Relaxed point defects in Ni2Rh3Pt3 (Im-3m)

Each is one defect in a periodic cell, named by the atoms that it adds and removes. Nearby atoms may have rearranged, and its site needn't be the most stable one. Unless it was free, the lattice is the bulk crystal's, which may come from another functional.

One interstitial H atom (HNi8Pt12Rh12, net moment 13.9 μB), relaxed in r2SCAN with the lattice free:
33
Lattice="-7.6098 0 0 -7.6098 -7.6098 0 -7.6098 0 7.6098" pbc="T T T"
Rh -7.624 -5.76 0.007
Pt -11.429 -5.728 0.007
Pt -9.521 -3.821 0.007
Pt -5.726 -3.821 0.007
Rh -7.624 -1.881 0.007
Pt -3.819 -1.913 0.007
Rh -5.758 -0.016 0.007
Rh -1.88 -0.016 0.007
Ni -13.339 -5.731 1.901
Ni -9.518 -5.731 1.901
Rh -11.429 -3.821 1.908
Pt -7.624 -3.821 1.905
Ni -9.518 -1.91 1.901
Ni -5.73 -1.91 1.901
Rh -7.624 -0.016 1.873
Pt -3.819 -0.016 1.905
Pt -15.233 -5.728 3.812
Rh -11.429 -5.725 3.812
Rh -13.333 -3.821 3.812
H -11.429 -3.821 3.812
Rh -9.524 -3.821 3.812
Rh -11.429 -1.916 3.812
Pt -7.624 -1.913 3.812
Pt -9.521 -0.016 3.812
Pt -5.726 -0.016 3.812
Ni -17.128 -5.731 5.723
Ni -13.339 -5.731 5.723
Pt -15.233 -3.821 5.72
Rh -11.429 -3.821 5.717
Ni -13.339 -1.91 5.723
Ni -9.518 -1.91 5.723
Pt -11.429 -0.016 5.72
Rh -7.624 -0.016 5.751
